Relaxed structures from a DFT study of CH3CCH adsorbed on Cu(111)

They can include metastable forms and reference structures, such as a clean host or a free molecule. Learned potentials proposed many of the starting structures, and made any amorphous part.

A slab (C3Cu64H4), relaxed in rev-vdW-DF2 with the first 32 atoms held:
71
Lattice="10.2041 0 0 -5.102 8.837 0 0 0 22.5" pbc="T T F"
Cu 1.276 0.736 6
Cu 3.826 0.736 6
Cu 6.378 0.736 6
Cu 8.929 0.736 6
Cu 0 2.946 6
Cu 2.551 2.946 6
Cu 5.102 2.946 6
Cu 7.653 2.946 6
Cu -1.276 5.155 6
Cu 1.275 5.155 6
Cu 3.826 5.155 6
Cu 6.378 5.155 6
Cu -2.551 7.364 6
Cu 0 7.364 6
Cu 2.551 7.364 6
Cu 5.102 7.364 6
Cu 0 0 8.083
Cu 2.551 0 8.083
Cu 5.102 0 8.083
Cu 7.653 0 8.083
Cu -1.276 2.209 8.083
Cu 1.275 2.209 8.083
Cu 3.826 2.209 8.083
Cu 6.378 2.209 8.083
Cu -2.551 4.418 8.083
Cu 0 4.418 8.083
Cu 2.551 4.418 8.083
Cu 5.102 4.418 8.083
Cu -3.827 6.628 8.083
Cu -1.276 6.628 8.083
Cu 1.276 6.628 8.083
Cu 3.826 6.628 8.083
Cu -1.306 3.7 10.139
Cu 3.78 3.709 10.149
Cu -2.573 5.905 10.133
Cu -3.842 8.109 10.129
Cu -1.299 8.113 10.133
Cu 1.244 8.118 10.139
Cu -0.03 1.484 10.151
Cu 2.517 1.499 10.169
Cu 5.066 1.51 10.16
Cu 7.619 1.492 10.151
Cu 1.257 3.687 10.162
Cu 6.328 3.695 10.16
Cu 0.004 5.889 10.171
Cu 2.537 5.905 10.162
Cu 5.062 5.908 10.169
Cu 3.802 8.121 10.151
Cu 1.208 0.718 12.199
Cu 3.787 0.711 12.19
Cu 6.324 0.774 12.207
Cu 8.87 0.77 12.226
Cu -0.082 2.947 12.193
Cu 7.593 2.973 12.207
Cu -1.302 5.173 12.204
Cu 6.379 5.201 12.191
Cu -2.576 7.378 12.208
Cu -0.029 7.378 12.204
Cu 2.508 7.434 12.193
Cu 5.084 7.431 12.199
Cu 2.443 2.844 12.301
Cu 4.998 3.007 12.263
Cu 1.281 5.152 12.274
Cu 3.859 5.299 12.299
C 3.756 3.722 13.749
C 2.566 4.409 13.675
H 2.053 4.701 14.605
H 4.624 2.275 15.11
C 4.407 3.353 15.064
H 5.368 3.875 15.175
H 3.757 3.622 15.915

A slab (C3Cu64H4), relaxed in rev-vdW-DF2 with the first 32 atoms held:
71
Lattice="10.2041 0 0 -5.102 8.837 0 0 0 22.5" pbc="T T F"
Cu 1.276 0.736 6
Cu 3.826 0.736 6
Cu 6.378 0.736 6
Cu 8.929 0.736 6
Cu 0 2.946 6
Cu 2.551 2.946 6
Cu 5.102 2.946 6
Cu 7.653 2.946 6
Cu -1.276 5.155 6
Cu 1.275 5.155 6
Cu 3.826 5.155 6
Cu 6.378 5.155 6
Cu -2.551 7.364 6
Cu 0 7.364 6
Cu 2.551 7.364 6
Cu 5.102 7.364 6
Cu 0 0 8.083
Cu 2.551 0 8.083
Cu 5.102 0 8.083
Cu 7.653 0 8.083
Cu -1.276 2.209 8.083
Cu 1.275 2.209 8.083
Cu 3.826 2.209 8.083
Cu 6.378 2.209 8.083
Cu -2.551 4.418 8.083
Cu 0 4.418 8.083
Cu 2.551 4.418 8.083
Cu 5.102 4.418 8.083
Cu -3.827 6.628 8.083
Cu -1.276 6.628 8.083
Cu 1.276 6.628 8.083
Cu 3.826 6.628 8.083
Cu -0.031 1.49 10.139
Cu 5.087 1.482 10.13
Cu 7.63 1.485 10.133
Cu -2.598 5.918 10.149
Cu 2.521 5.91 10.139
Cu 1.253 8.115 10.133
Cu 2.527 1.494 10.151
Cu -1.312 3.719 10.16
Cu 1.241 3.702 10.151
Cu 3.797 3.693 10.151
Cu 6.343 3.709 10.169
Cu -0.05 5.904 10.16
Cu 5.084 5.897 10.162
Cu -3.84 8.114 10.162
Cu -1.315 8.117 10.169
Cu 3.831 8.098 10.171
Cu 1.233 0.807 12.193
Cu 3.809 0.804 12.199
Cu 6.353 0.751 12.208
Cu 8.899 0.751 12.204
Cu 5.035 2.928 12.199
Cu 7.614 2.921 12.191
Cu -0.053 2.984 12.207
Cu 2.493 2.979 12.226
Cu 1.216 5.182 12.207
Cu 3.745 5.157 12.193
Cu 0.002 7.411 12.19
Cu 2.524 7.383 12.204
Cu 6.27 5.055 12.3
Cu -1.38 5.215 12.263
Cu 5.107 7.361 12.274
Cu -2.517 7.509 12.3
C -2.62 5.934 13.75
C -3.811 6.62 13.675
H 5.883 6.918 14.605
C -1.972 5.561 15.066
H -0.945 5.951 15.122
H -1.902 4.468 15.165
H -2.551 5.959 15.917
